Relaxed point defects in Sc2TeO6 (P42/mnm)

Each is one defect in a periodic cell, named by the atoms that it adds and removes. Nearby atoms may have rearranged, and its site needn't be the most stable one. Unless it was free, the lattice is the bulk crystal's, which may come from another functional.

One Te vacancy (O48Sc16Te7, charge -6), loosely relaxed in r2SCAN:
71
Lattice="-9.4774 0 0 0 -9.4774 0 -4.7387 -4.7387 9.4597" pbc="T T T"
Te -4.739 -9.475 0
O -3.41 -8.114 0
O -1.357 -6.071 -0.001
Te -4.737 -4.736 0.001
Te 0 -4.738 0
O -8.118 -3.405 0
O -3.386 -3.384 0
O -1.52 -1.522 -0.001
O -5.605 -8.584 1.469
Sc -7.17 -7.166 1.497
O -8.583 -5.6 1.471
O -3.848 -5.626 1.458
O -5.624 -3.851 1.462
O -0.893 -3.873 1.469
Sc -2.306 -2.301 1.5
O -3.875 -0.892 1.469
Sc -2.294 -7.181 1.567
Sc -7.179 -2.295 1.567
O -1.009 -8.482 1.725
O -8.471 -1 1.725
Sc -9.475 -9.474 2.988
Sc -4.741 -9.473 3.167
Sc -9.48 -4.734 3.167
Sc -4.735 -4.74 3.191
O -10.965 -10.971 3.302
O -6.162 -10.968 3.311
O -7.983 -7.983 3.299
O -3.319 -7.981 3.31
O -10.97 -6.16 3.309
O -6.204 -6.206 3.31
O -7.986 -3.312 3.31
O -3.27 -3.27 3.311
Te -7.108 -11.845 4.73
Te -2.369 -11.845 4.729
O -3.74 -10.473 4.725
O -10.495 -8.458 4.748
O -5.737 -8.479 4.733
Te -7.109 -7.106 4.728
Te -2.368 -7.108 4.728
O -3.718 -5.755 4.709
O -8.48 -5.734 4.725
O -10.476 -3.741 4.734
O -5.757 -3.72 4.706
O -8.458 -10.492 4.752
O -10.946 -10.943 6.149
O -6.228 -10.901 6.149
O -3.243 -8.055 6.148
O -8.011 -8.005 6.148
O -10.898 -6.234 6.148
O -8.054 -3.245 6.148
O -6.233 -6.229 6.157
O -3.249 -3.242 6.158
Sc -9.479 -9.473 6.268
Sc -4.736 -9.478 6.291
Sc -9.474 -4.74 6.292
Sc -4.742 -4.735 6.471
O -5.747 -13.218 7.736
O -13.215 -5.743 7.728
Sc -7.036 -11.919 7.891
Sc -11.92 -7.034 7.891
O -10.342 -13.322 7.988
Sc -11.907 -11.908 7.96
O -8.59 -10.36 7.997
O -13.322 -10.339 7.989
O -10.365 -8.588 8.001
O -5.632 -8.612 7.989
Sc -7.042 -7.044 7.96
O -8.612 -5.629 7.99
O -12.694 -12.69 9.459
O -10.827 -10.827 9.458
O -10.809 -6.096 9.458

One interstitial Sc atom (O48Sc17Te8, charge +3), loosely relaxed in r2SCAN:
73
Lattice="-9.4774 0 0 0 -9.4774 0 -4.7387 -4.7387 9.4597" pbc="T T T"
O -1.386 -6.091 0.103
O -3.366 -3.359 0.105
O -8.001 -8.234 0.275
O -6.227 -1.219 0.275
O -0.967 -8.619 1.427
O -3.946 -5.685 1.43
O -8.492 -5.457 1.418
O -5.736 -4.002 1.418
O -0.808 -3.772 1.432
O -3.782 -0.833 1.425
O -5.468 -8.41 1.476
Sc -2.452 -7.112 1.549
Sc -6.88 -6.627 1.521
Sc -7.333 -2.808 1.521
Sc -2.298 -2.338 1.549
O -8.758 -1.039 1.479
Sc -7.113 -9.459 1.899
O -6.295 -10.921 3.123
O -7.933 -8.008 3.126
Sc -4.448 -9.583 3.248
Sc -9.776 -9.349 3.248
Sc -9.532 -4.789 3.178
Sc -4.693 -4.66 3.179
O -11.077 -10.874 3.323
O -3.152 -8.054 3.321
O -10.979 -6.231 3.268
O -6.217 -6.108 3.338
O -8.006 -3.342 3.334
O -3.247 -3.22 3.269
O -8.529 -10.449 4.586
O -5.699 -8.482 4.583
Te -7.142 -11.805 4.703
Te -7.085 -7.127 4.702
O -8.505 -5.821 4.716
O -3.769 -5.726 4.691
O -10.454 -3.723 4.693
O -5.721 -3.632 4.718
Te -11.865 -7.045 4.772
Te -11.838 -2.408 4.776
O -3.745 -10.533 4.858
O -10.481 -8.398 4.858
O -6.282 -10.843 6.101
O -7.942 -8.088 6.102
O -10.941 -11.01 6.222
O -3.287 -7.918 6.219
O -6.227 -6.248 6.176
O -10.993 -6.105 6.175
O -3.234 -3.35 6.175
O -8 -3.206 6.175
Sc -9.464 -9.528 6.294
Sc -4.764 -9.401 6.295
Sc -9.444 -4.707 6.274
Sc -4.781 -4.748 6.274
Sc -11.934 -11.944 7.898
Sc -7.037 -11.761 7.857
Sc -7.189 -7.171 7.859
Sc -11.772 -6.986 7.899
O -10.407 -13.378 8.03
O -5.533 -13.201 8.006
O -13.439 -10.474 8.004
O -8.491 -10.286 7.99
O -5.735 -8.64 7.992
O -10.266 -8.452 8.005
O -8.693 -5.727 8.006
O -13.3 -5.554 8.03
O -10.813 -10.799 9.238
O -12.889 -8.131 9.244
O -8.065 -12.848 9.345
O -6.161 -6.083 9.346
Te -9.412 -14.187 9.435
Te -9.435 -9.45 9.408
Te -4.791 -9.479 9.41
Te -4.815 -4.743 9.436

One interstitial Sc atom (O48Sc17Te8, charge +2, atomic moments summing to 0.9 μB), loosely relaxed in r2SCAN:
73
Lattice="-9.4774 0 0 0 -9.4774 0 -4.7387 -4.7387 9.4597" pbc="T T T"
O -1.386 -6.091 0.111
O -3.387 -3.335 0.104
O -7.997 -8.248 0.257
O -6.396 -1.369 0.319
O -0.962 -8.591 1.431
O -3.922 -5.661 1.434
O -8.491 -5.467 1.42
O -5.752 -4.027 1.431
O -0.8 -3.774 1.424
Sc -6.874 -6.662 1.544
Sc -7.374 -2.844 1.508
O -8.826 -1.041 1.502
O -3.706 -0.818 1.514
O -5.491 -8.368 1.599
Sc -2.449 -7.102 1.565
Sc -2.299 -2.325 1.564
Sc -7.089 -9.515 1.797
O -6.316 -10.911 3.134
O -7.918 -8.047 3.128
Sc -4.487 -9.536 3.231
Sc -9.74 -9.356 3.24
Sc -9.538 -4.78 3.178
Sc -4.694 -4.663 3.184
O -11.03 -10.897 3.335
O -3.161 -8.028 3.334
O -10.985 -6.213 3.281
O -6.213 -6.11 3.349
O -3.235 -3.238 3.268
O -8.027 -3.336 3.355
O -8.536 -10.45 4.625
O -5.693 -8.467 4.644
Te -7.141 -11.793 4.699
Te -7.089 -7.14 4.701
O -8.508 -5.838 4.678
O -3.768 -5.719 4.708
O -10.463 -3.723 4.696
O -5.721 -3.628 4.706
O -3.742 -10.525 4.827
O -10.481 -8.397 4.843
Te -11.862 -7.042 4.785
Te -11.841 -2.401 4.768
O -6.26 -10.842 6.091
O -7.96 -8.086 6.103
O -10.962 -10.989 6.217
O -3.279 -7.925 6.224
O -6.235 -6.241 6.167
O -10.985 -6.114 6.187
O -3.257 -3.331 6.165
O -7.974 -3.201 6.179
Sc -9.484 -9.517 6.297
Sc -4.731 -9.417 6.292
Sc -9.427 -4.706 6.257
Sc -4.798 -4.74 6.272
Sc -7.179 -7.181 7.846
O -10.395 -13.346 7.916
Sc -11.909 -11.96 7.889
Sc -7.018 -11.727 7.851
Sc -11.782 -6.973 7.928
O -8.598 -5.7 7.897
O -5.535 -13.192 8.008
O -13.441 -10.499 8.006
O -8.491 -10.27 7.99
O -5.738 -8.664 7.984
O -10.284 -8.46 8.012
O -13.333 -5.559 8.023
O -12.906 -8.158 9.222
O -8.013 -12.787 9.34
O -10.798 -10.819 9.254
O -6.181 -6.073 9.34
Te -9.332 -14.168 9.391
Te -4.79 -9.495 9.406
Te -9.441 -9.445 9.415
Te -4.832 -4.742 9.441

One interstitial Te atom (O48Sc16Te9, charge +6), loosely relaxed in r2SCAN:
73
Lattice="-9.4774 0 0 0 -9.4774 0 -4.7387 -4.7387 9.4597" pbc="T T T"
O -1.346 -6.116 0.128
O -3.395 -3.361 0.129
O -7.929 -8.312 0.32
O -6.287 -1.165 0.32
O -0.944 -8.66 1.405
O -3.94 -5.71 1.419
O -8.436 -5.369 1.432
O -5.779 -4.108 1.431
O -0.798 -3.77 1.419
O -3.792 -0.82 1.404
O -5.532 -8.431 1.494
Sc -6.819 -6.489 1.537
Sc -7.399 -2.991 1.536
O -8.681 -1.047 1.491
Sc -2.414 -7.084 1.571
Sc -2.324 -2.393 1.571
Te -7.106 -9.478 1.669
O -6.383 -10.769 2.926
O -7.831 -8.19 2.926
Sc -9.578 -4.788 3.172
Sc -4.639 -4.687 3.173
O -11.054 -10.907 3.306
Sc -4.426 -9.57 3.266
Sc -9.788 -9.382 3.266
O -3.159 -8.047 3.306
O -10.999 -6.218 3.272
O -3.212 -3.261 3.272
O -6.162 -6.149 3.372
O -8.054 -3.328 3.371
O -8.548 -10.457 4.613
O -5.665 -8.498 4.613
O -8.484 -5.922 4.621
O -5.731 -3.557 4.62
O -3.778 -5.732 4.723
O -10.434 -3.743 4.727
Te -7.217 -11.827 4.754
O -3.731 -10.562 4.826
O -10.485 -8.394 4.829
Te -6.994 -7.129 4.757
Te -2.399 -7.05 4.77
Te -11.816 -2.427 4.77
O -6.282 -10.845 6.071
O -7.928 -8.114 6.072
O -10.935 -11.007 6.214
O -3.281 -7.948 6.213
O -6.228 -6.224 6.224
O -10.986 -6.133 6.174
Sc -9.416 -4.79 6.229
Sc -4.796 -4.69 6.231
O -7.985 -3.253 6.222
O -3.228 -3.346 6.173
Sc -9.508 -9.491 6.301
Sc -4.705 -9.467 6.303
Sc -11.865 -11.935 7.854
Sc -7.024 -11.679 7.85
Sc -7.192 -7.278 7.852
Sc -11.826 -7.025 7.853
O -10.368 -13.426 8.035
O -5.564 -13.175 7.98
O -13.407 -10.521 8.036
O -8.469 -10.238 7.967
O -5.748 -8.717 7.968
O -10.285 -8.436 8.036
O -8.651 -5.777 7.98
O -13.322 -5.527 8.034
O -10.761 -10.843 9.215
O -12.932 -8.115 9.213
O -8.031 -12.808 9.358
Te -9.427 -9.465 9.399
Te -4.788 -9.492 9.398
O -6.182 -6.15 9.357
Te -4.941 -4.772 9.361
Te -9.275 -4.705 9.364

One interstitial Te atom (O48Sc16Te9, charge +4), loosely relaxed in r2SCAN:
73
Lattice="-9.4774 0 0 0 -9.4774 0 -4.7387 -4.7387 9.4597" pbc="T T T"
O -8.185 -3.365 0.126
O -5.98 -6.197 0.188
O -1.391 -1.405 0.198
O -3.534 -8.032 0.288
O -8.489 -10.173 1.411
O -10.016 -8.318 1.442
O -0.983 -4.015 1.445
O -5.624 -3.799 1.419
O -3.867 -1.035 1.424
O -5.752 -8.921 1.49
Te -7.971 -7.516 1.531
Sc -2.109 -6.887 1.534
O -8.752 -5.761 1.457
O -3.776 -5.509 1.483
Sc -7.097 -2.312 1.543
Sc -2.452 -2.544 1.587
Sc -4.998 -7.117 1.83
O -3.41 -7.899 3.098
Sc -4.646 -9.784 3.219
Sc -9.638 -9.627 3.238
O -6.244 -6.257 3.225
Sc -9.478 -4.69 3.235
O -11.026 -11.051 3.267
O -6.183 -11.096 3.325
O -10.923 -6.247 3.319
Sc -4.919 -4.481 3.253
O -8.045 -3.226 3.26
O -3.384 -3.19 3.345
O -8.313 -7.958 3.455
O -5.832 -8.547 4.577
O -3.789 -5.679 4.618
O -8.505 -10.443 4.694
O -10.686 -8.563 4.69
Te -2.477 -7.1 4.689
O -10.55 -3.801 4.719
Te -7.202 -11.852 4.774
O -3.708 -10.49 4.85
Te -7.114 -7.109 4.751
O -8.418 -5.689 4.754
Te -11.864 -2.414 4.793
O -5.864 -3.766 4.865
O -3.435 -7.955 6.091
O -6.139 -6.293 6.147
O -10.878 -11.001 6.154
O -6.321 -10.967 6.223
O -8.016 -7.97 6.204
O -11.028 -6.279 6.162
O -8.165 -3.227 6.173
Sc -4.859 -9.479 6.272
Sc -9.498 -9.427 6.27
Sc -9.561 -4.79 6.301
Sc -4.711 -4.758 6.281
O -3.239 -3.276 6.257
Sc -11.956 -7.226 7.839
Sc -7.271 -11.934 7.89
Sc -11.7 -11.731 7.883
Sc -7.069 -7.047 7.873
O -8.661 -10.387 8.007
O -13.238 -10.263 8.014
O -10.521 -8.709 7.988
O -5.624 -8.51 7.983
O -13.439 -5.772 7.977
O -8.482 -5.546 7.996
O -5.858 -4.028 8.02
O -10.344 -13.331 8.072
O -13.004 -12.867 9.102
O -6.096 -10.853 9.274
O -10.835 -6.226 9.318
Te -9.493 -9.412 9.417
Te -4.785 -9.441 9.384
O -8.146 -8.086 9.35
Te -9.489 -4.879 9.441
Te -4.813 -4.849 9.359

One interstitial Te atom (O48Sc16Te9, charge +5, atomic moments summing to 0.9 μB), loosely relaxed in r2SCAN:
73
Lattice="-9.4774 0 0 0 -9.4774 0 -4.7387 -4.7387 9.4597" pbc="T T T"
O -1.349 -6.113 0.128
O -3.39 -3.364 0.129
O -7.955 -8.314 0.33
O -6.261 -1.161 0.329
O -0.948 -8.663 1.406
O -5.479 -8.381 1.445
O -3.942 -5.716 1.416
O -8.432 -5.361 1.421
O -5.782 -4.116 1.421
O -0.798 -3.765 1.417
O -8.735 -1.099 1.446
O -3.79 -0.816 1.405
Sc -6.803 -6.481 1.544
Sc -7.413 -2.996 1.543
Sc -2.421 -7.104 1.561
Sc -2.316 -2.372 1.561
Te -7.109 -9.479 1.746
O -7.943 -7.949 3.041
O -6.272 -1.533 3.042
Sc -9.568 -4.802 3.176
Sc -4.648 -4.675 3.176
O -11.069 -10.887 3.312
Sc -4.426 -9.588 3.262
Sc -9.787 -9.366 3.263
O -3.145 -8.067 3.312
O -10.977 -6.248 3.265
O -3.235 -3.231 3.265
O -6.161 -6.112 3.378
O -8.054 -3.367 3.378
O -8.505 -10.44 4.561
O -5.709 -8.515 4.558
Te -7.164 -11.832 4.717
Te -7.049 -7.126 4.718
O -8.491 -5.851 4.687
O -3.755 -5.734 4.696
O -10.457 -3.742 4.7
O -5.723 -3.632 4.688
O -3.732 -10.546 4.85
Te -11.863 -7.058 4.769
Te -11.828 -2.419 4.77
O -10.483 -8.411 4.852
O -6.272 -10.852 6.074
O -7.937 -8.108 6.074
O -10.925 -11.021 6.213
O -3.291 -7.935 6.211
O -6.216 -6.266 6.2
O -10.987 -6.128 6.172
Sc -9.434 -4.74 6.239
Sc -4.778 -4.742 6.24
O -3.228 -3.352 6.171
O -7.997 -3.214 6.199
Sc -9.465 -9.526 6.287
Sc -4.749 -9.431 6.287
Sc -7.006 -11.708 7.839
Sc -7.211 -7.249 7.839
Sc -11.89 -11.931 7.86
Sc -11.804 -7.028 7.859
O -10.381 -13.399 8.031
O -5.531 -13.188 7.984
O -13.43 -10.508 8.015
O -8.459 -10.261 7.973
O -5.757 -8.694 7.973
O -10.262 -8.444 8.016
O -8.681 -5.763 7.982
O -13.309 -5.554 8.031
O -10.775 -10.829 9.2
O -12.918 -8.127 9.2
O -8.013 -12.829 9.336
O -6.198 -6.129 9.335
Te -9.308 -14.169 9.375
Te -9.423 -9.469 9.393
Te -4.793 -9.486 9.393
Te -4.905 -4.786 9.377

One interstitial Te atom (O48Sc16Te9, charge +3, atomic moments summing to 0.9 μB), loosely relaxed in r2SCAN:
73
Lattice="-9.4774 0 0 0 -9.4774 0 -4.7387 -4.7387 9.4597" pbc="T T T"
O -8.227 -3.31 0.128
O -1.4 -1.622 0.103
O -5.975 -6.203 0.166
O -3.497 -8.045 0.269
O -8.643 -5.725 1.439
O -5.666 -3.798 1.415
O -3.816 -1.04 1.416
O -8.426 -10.062 1.505
O -5.705 -8.948 1.492
Te -8.054 -7.608 1.522
O -3.818 -5.517 1.491
O -1.005 -4.09 1.455
Sc -7.12 -2.253 1.548
Sc -2.131 -6.853 1.56
Sc -2.441 -2.588 1.574
O -9.969 -8.124 1.682
Sc -5.075 -7.114 1.835
O -3.41 -7.888 3.096
O -11.024 -11.044 3.25
Sc -4.617 -9.781 3.208
Sc -9.636 -9.6 3.25
Sc -9.436 -4.72 3.227
Sc -4.932 -4.469 3.24
O -6.165 -11.092 3.33
O -6.217 -6.228 3.265
O -8.051 -3.206 3.253
O -10.953 -6.184 3.351
O -3.379 -3.199 3.351
O -8.272 -7.968 3.517
O -5.793 -8.548 4.57
O -3.802 -5.675 4.614
O -8.508 -10.441 4.709
O -10.698 -8.541 4.71
Te -2.484 -7.078 4.697
O -10.521 -3.789 4.703
Te -7.204 -11.841 4.771
O -3.69 -10.492 4.847
Te -7.093 -7.118 4.757
O -8.402 -5.689 4.777
O -5.881 -3.764 4.848
Te -11.847 -2.419 4.783
O -3.436 -7.943 6.1
O -10.875 -11.008 6.154
O -6.312 -10.958 6.212
O -8.011 -8.004 6.191
O -11.038 -6.256 6.172
O -6.124 -6.332 6.165
O -3.227 -3.285 6.242
O -8.177 -3.207 6.168
Sc -4.842 -9.48 6.267
Sc -9.51 -9.428 6.272
Sc -9.552 -4.783 6.298
Sc -4.723 -4.755 6.26
Sc -11.961 -7.205 7.846
Sc -7.262 -11.919 7.884
Sc -11.716 -11.755 7.892
Sc -7.103 -7.126 7.863
O -13.423 -5.744 7.943
O -5.931 -4.046 7.853
O -8.657 -10.367 8.009
O -13.194 -10.228 8.001
O -10.536 -8.702 7.983
O -5.651 -8.588 7.983
O -8.488 -5.578 7.982
O -10.331 -13.338 8.078
O -13.069 -12.788 9.082
O -6.049 -10.905 9.28
O -10.822 -6.223 9.323
Te -4.932 -4.88 9.289
Te -4.758 -9.466 9.396
Te -9.528 -9.417 9.418
O -8.183 -8.103 9.367
Te -9.457 -4.886 9.441

O in place of one Sc atom (O49Sc15Te8, charge +1), loosely relaxed in r2SCAN:
72
Lattice="-9.4774 0 0 0 -9.4774 0 -4.7387 -4.7387 9.4597" pbc="T T T"
O -1.368 -6.13 0.044
Te -0.003 -4.752 -0.001
O -3.354 -3.378 0.032
Te -4.733 -0.017 0.013
O -3.322 -8.157 0.051
O -1.35 -1.288 0.052
Sc -7.057 -7.05 1.442
O -3.901 -5.657 1.434
O -8.574 -5.63 1.44
O -5.648 -3.883 1.406
O -0.878 -3.842 1.446
O -8.489 -0.949 1.355
O -5.627 -8.582 1.452
O -3.854 -0.91 1.463
Sc -2.443 -7.042 1.601
Sc -7.123 -2.402 1.581
Sc -2.304 -2.316 1.633
O -10.11 -8.419 1.699
O -9.424 -8.793 2.846
O -8.332 -8 3.001
Sc -4.767 -4.706 3.136
Sc -4.749 -9.524 3.166
Sc -9.508 -4.722 3.157
O -10.987 -10.964 3.298
O -6.173 -11.032 3.288
O -3.311 -7.986 3.289
O -6.344 -6.329 3.276
O -11.028 -6.163 3.288
O -7.98 -3.326 3.303
O -3.292 -3.296 3.282
O -3.759 -10.48 4.737
O -5.866 -8.513 4.701
Te -2.444 -7.066 4.733
O -8.512 -5.815 4.729
O -3.827 -5.74 4.711
O -5.757 -3.798 4.717
O -10.48 -3.742 4.738
Te -7.097 -2.406 4.746
Te -2.37 -2.359 4.705
O -8.372 -10.533 4.82
O -10.531 -8.344 4.836
Te -7.084 -7.063 4.859
Sc -9.461 -9.537 6.128
O -6.137 -11.056 6.207
O -10.968 -10.957 6.167
O -8.008 -7.988 6.217
O -3.339 -7.974 6.175
O -11.039 -6.15 6.182
O -7.942 -3.359 6.208
O -3.259 -3.261 6.156
Sc -4.758 -9.514 6.304
O -6.2 -6.197 6.253
Sc -9.506 -4.722 6.306
Sc -4.725 -4.688 6.288
Sc -11.831 -11.828 7.838
Sc -7.1 -11.867 7.918
Sc -11.811 -7.173 7.888
O -13.283 -5.669 7.934
O -10.34 -13.306 8.025
O -13.351 -10.395 8.002
O -8.556 -10.381 7.982
O -10.321 -8.588 7.952
O -5.653 -8.6 8.022
Sc -7.114 -7.115 7.981
O -8.584 -5.637 8.018
O -5.567 -13.32 8.105
O -12.788 -12.875 9.43
O -10.837 -10.829 9.384
Te -9.456 -9.464 9.404
O -12.844 -8.145 9.429
Te -14.07 -4.829 9.419
O -10.829 -6.12 9.451

O in place of one Sc atom (O49Sc15Te8, charge -1), loosely relaxed in r2SCAN:
72
Lattice="-9.4774 0 0 0 -9.4774 0 -4.7387 -4.7387 9.4597" pbc="T T T"
O -3.365 -3.394 0.043
Te -9.464 -0.021 0.008
O -0.977 -8.529 1.228
O -8.541 -0.915 1.343
O -3.892 -5.683 1.433
O -8.592 -5.636 1.425
O -5.679 -3.875 1.414
O -3.839 -0.874 1.442
O -5.667 -8.612 1.458
Sc -2.334 -7.166 1.538
Sc -7.142 -7.125 1.472
O -0.846 -3.818 1.453
Sc -7.18 -2.32 1.581
Sc -2.279 -2.285 1.604
Sc -4.783 -4.723 3.106
Sc -4.734 -9.518 3.161
Sc -9.445 -4.727 3.165
O -6.17 -11.01 3.291
O -11.007 -10.944 3.291
O -3.23 -8.025 3.293
O -8.319 -7.834 3.348
O -6.332 -6.313 3.262
O -10.992 -6.156 3.257
O -7.95 -3.32 3.296
O -3.288 -3.315 3.26
O -9.497 -8.688 3.611
O -3.776 -10.509 4.725
O -5.804 -8.496 4.708
Te -2.43 -7.01 4.686
O -3.833 -5.76 4.686
O -5.732 -3.806 4.714
O -10.461 -3.735 4.721
Te -2.367 -2.37 4.68
O -10.258 -8.258 4.775
Te -7.118 -7.087 4.821
O -8.468 -5.718 4.8
Te -7.062 -2.424 4.755
O -8.353 -10.597 4.891
O -10.99 -10.929 6.15
O -3.172 -8.053 6.106
O -11.021 -6.156 6.15
O -3.236 -3.285 6.136
O -6.095 -11.058 6.211
Sc -9.388 -9.62 6.223
O -7.997 -8.017 6.216
O -6.188 -6.236 6.222
O -7.918 -3.359 6.225
Sc -4.733 -9.507 6.278
Sc -9.486 -4.703 6.301
Sc -4.727 -4.721 6.308
Sc -7.065 -11.888 7.906
Sc -11.861 -11.847 7.854
Sc -11.821 -7.125 7.895
O -10.4 -13.335 8.006
O -5.595 -13.345 7.971
O -13.33 -10.368 7.992
O -8.571 -10.398 8.002
O -10.337 -8.609 7.972
O -5.624 -8.58 7.981
Sc -7.141 -7.134 7.953
O -13.301 -5.641 7.973
O -8.615 -5.649 8.005
O -12.835 -12.839 9.409
O -8.168 -12.844 9.428
O -10.863 -10.866 9.432
O -6.128 -10.791 9.446
Te -9.478 -9.488 9.442
Te -4.742 -9.464 9.444
O -12.836 -8.132 9.418
O -10.824 -6.134 9.448
O -6.103 -6.135 9.41
Te -9.497 -4.748 9.454

O in place of one Sc atom (O49Sc15Te8, charge -3), loosely relaxed in r2SCAN:
72
Lattice="-9.4774 0 0 0 -9.4774 0 -4.7387 -4.7387 9.4597" pbc="T T T"
Te -4.74 -9.47 0.023
O -3.401 -8.096 0.02
O -6.118 -6.144 0.031
Te -9.463 -4.738 0.015
O -3.385 -3.396 0.02
O -1.088 -8.839 1.304
O -8.486 -0.941 1.285
O -3.818 -5.649 1.42
O -5.634 -3.864 1.425
O -5.695 -8.616 1.45
O -8.546 -5.569 1.48
O -0.894 -3.851 1.451
O -3.839 -0.866 1.478
Sc -2.274 -7.109 1.627
Sc -7.119 -2.348 1.602
Sc -2.323 -2.309 1.625
Sc -7.4 -7.309 1.663
O -9.857 -7.76 2.001
Sc -4.729 -4.805 3.117
Sc -4.776 -9.422 3.196
Sc -9.506 -4.698 3.204
O -10.967 -11.021 3.296
O -6.183 -10.965 3.305
O -3.284 -7.956 3.297
O -6.225 -6.229 3.27
O -7.976 -3.288 3.299
O -3.269 -3.327 3.302
O -7.842 -8.15 3.417
O -11.12 -5.996 3.371
O -3.749 -10.478 4.706
Te -7.083 -7.128 4.748
O -8.508 -5.782 4.706
O -5.725 -3.759 4.672
Te -11.839 -2.366 4.72
O -5.65 -8.454 4.84
O -10.527 -8.336 4.827
Te -2.394 -7.072 4.772
O -3.83 -5.778 4.782
O -10.437 -3.715 4.817
Te -7.081 -2.393 4.756
O -8.397 -10.593 4.889
Sc -9.488 -9.467 6.078
O -6.108 -11.056 6.225
O -11.005 -10.929 6.195
O -7.981 -8 6.215
O -3.282 -7.991 6.232
O -6.267 -6.183 6.202
O -11.02 -6.126 6.238
O -7.894 -3.386 6.217
O -3.273 -3.247 6.175
Sc -4.685 -9.522 6.309
Sc -9.442 -4.779 6.304
Sc -4.779 -4.7 6.255
Sc -7.117 -11.87 7.918
Sc -11.796 -11.828 7.918
Sc -7.148 -7.178 7.921
Sc -11.801 -7.149 7.901
O -13.314 -5.691 7.9
O -5.645 -13.395 7.995
O -10.354 -13.329 8.014
O -13.292 -10.371 8.044
O -8.594 -10.396 7.973
O -10.358 -8.623 7.977
O -5.624 -8.61 8.016
O -8.573 -5.636 8.043
O -12.893 -12.887 9.365
O -6.087 -10.841 9.432
Te -9.488 -9.523 9.435
O -6.092 -6.188 9.414
O -10.799 -6.131 9.45
Te -14.163 -4.871 9.378
O -12.843 -8.118 9.453

O in place of one Sc atom (O49Sc15Te8, charge -5), loosely relaxed in r2SCAN:
72
Lattice="-9.4774 0 0 0 -9.4774 0 -4.7387 -4.7387 9.4597" pbc="T T T"
Te -4.752 -9.449 0.035
O -3.27 -7.941 0.028
O -6.081 -6.164 0.018
Te -9.454 -4.731 0.014
O -3.406 -3.379 0.026
O -1.077 -8.833 1.305
O -8.533 -0.953 1.311
O -3.8 -5.617 1.433
O -5.651 -3.893 1.429
O -8.527 -5.568 1.474
O -0.887 -3.852 1.461
Sc -2.254 -7.09 1.603
Sc -7.121 -2.345 1.582
Sc -2.338 -2.295 1.648
O -5.776 -8.576 1.664
Sc -7.427 -7.363 1.702
O -3.796 -0.921 1.678
O -9.815 -7.752 1.976
Sc -4.746 -4.805 3.116
Sc -4.754 -9.443 3.184
Sc -9.486 -4.711 3.212
O -10.958 -11.009 3.314
O -6.191 -10.986 3.31
O -3.26 -7.95 3.29
O -6.252 -6.211 3.279
O -7.97 -3.308 3.31
O -3.273 -3.338 3.314
O -11.102 -5.998 3.379
O -7.918 -8.129 3.472
O -8.497 -5.784 4.706
O -5.718 -3.764 4.682
Te -11.838 -2.368 4.72
O -3.742 -10.491 4.759
O -5.66 -8.444 4.84
O -10.52 -8.331 4.84
Te -7.082 -7.125 4.76
Te -2.396 -7.073 4.763
O -3.836 -5.779 4.761
O -10.441 -3.707 4.763
Te -7.081 -2.397 4.755
O -8.41 -10.606 4.878
Sc -9.477 -9.471 6.076
O -6.104 -11.037 6.202
O -10.999 -10.918 6.182
O -7.952 -8.043 6.214
O -3.295 -7.996 6.206
O -6.231 -6.197 6.198
O -11.054 -6.122 6.223
O -7.876 -3.378 6.213
O -3.276 -3.258 6.164
Sc -4.702 -9.506 6.306
Sc -9.461 -4.761 6.321
Sc -4.766 -4.709 6.25
O -10.394 -13.254 7.813
O -8.558 -5.718 7.839
Sc -7.109 -11.859 7.925
Sc -11.784 -11.835 7.902
Sc -11.795 -7.158 7.902
Sc -7.179 -7.156 7.908
O -13.339 -5.72 7.897
O -5.619 -13.386 7.984
O -13.287 -10.363 8.034
O -8.566 -10.357 7.959
O -10.37 -8.65 7.965
O -5.621 -8.598 8.02
O -12.871 -12.922 9.359
O -6.062 -10.822 9.433
Te -9.483 -9.524 9.433
O -6.12 -6.166 9.415
Te -14.167 -4.88 9.376
O -12.851 -8.121 9.453
O -10.918 -6.25 9.45

O in place of one Sc atom (O49Sc15Te8, charge -2, atomic moments summing to 0.9 μB), loosely relaxed in r2SCAN:
72
Lattice="-9.4774 0 0 0 -9.4774 0 -4.7387 -4.7387 9.4597" pbc="T T T"
Te -4.731 -9.486 0.023
O -6.117 -6.136 0.027
O -1.341 -6.143 0.043
Te -9.465 -4.749 0.02
O -8.111 -3.385 0
O -3.389 -3.394 0.004
O -3.374 -8.112 0.051
O -8.514 -0.937 1.32
O -1.033 -8.722 1.352
O -3.858 -5.633 1.425
O -5.641 -3.857 1.415
O -5.659 -8.616 1.456
O -8.563 -5.612 1.48
O -0.896 -3.863 1.456
O -3.837 -0.887 1.477
Sc -7.268 -7.262 1.631
Sc -2.423 -7.032 1.642
Sc -7.122 -2.347 1.607
Sc -2.336 -2.338 1.628
O -9.74 -7.79 1.962
Sc -4.759 -4.768 3.134
Sc -4.765 -9.455 3.202
Sc -9.5 -4.7 3.207
O -10.985 -11.017 3.286
O -6.186 -10.976 3.305
O -3.306 -7.949 3.292
O -6.211 -6.233 3.275
O -11.118 -6.029 3.341
O -7.975 -3.292 3.301
O -3.273 -3.33 3.302
O -7.882 -8.095 3.368
O -3.754 -10.483 4.719
Te -7.096 -7.126 4.744
O -8.506 -5.773 4.708
O -5.729 -3.758 4.685
Te -2.367 -2.37 4.721
O -5.688 -8.474 4.817
O -10.532 -8.336 4.773
Te -2.404 -7.068 4.774
O -3.824 -5.762 4.778
O -10.444 -3.722 4.805
Te -7.085 -2.393 4.764
O -8.395 -10.583 4.88
Sc -9.497 -9.463 6.051
O -6.109 -11.063 6.239
O -10.999 -10.932 6.19
O -7.995 -7.994 6.212
O -3.287 -7.996 6.224
O -6.258 -6.194 6.197
O -11.014 -6.138 6.235
O -7.895 -3.383 6.229
O -3.269 -3.254 6.182
Sc -4.705 -9.516 6.31
Sc -9.447 -4.772 6.304
Sc -4.783 -4.702 6.254
Sc -7.115 -11.868 7.925
Sc -11.799 -11.833 7.903
Sc -11.796 -7.165 7.897
Sc -7.138 -7.164 7.913
O -13.307 -5.718 7.877
O -5.628 -13.399 8.04
O -10.335 -13.318 8.024
O -13.308 -10.387 8.045
O -8.588 -10.404 7.985
O -10.367 -8.628 7.953
O -5.641 -8.625 8.031
O -8.564 -5.634 8.041
O -12.865 -12.912 9.376
Te -9.5 -9.503 9.412
O -10.813 -6.125 9.449
O -6.089 -6.148 9.447
Te -14.114 -4.904 9.353
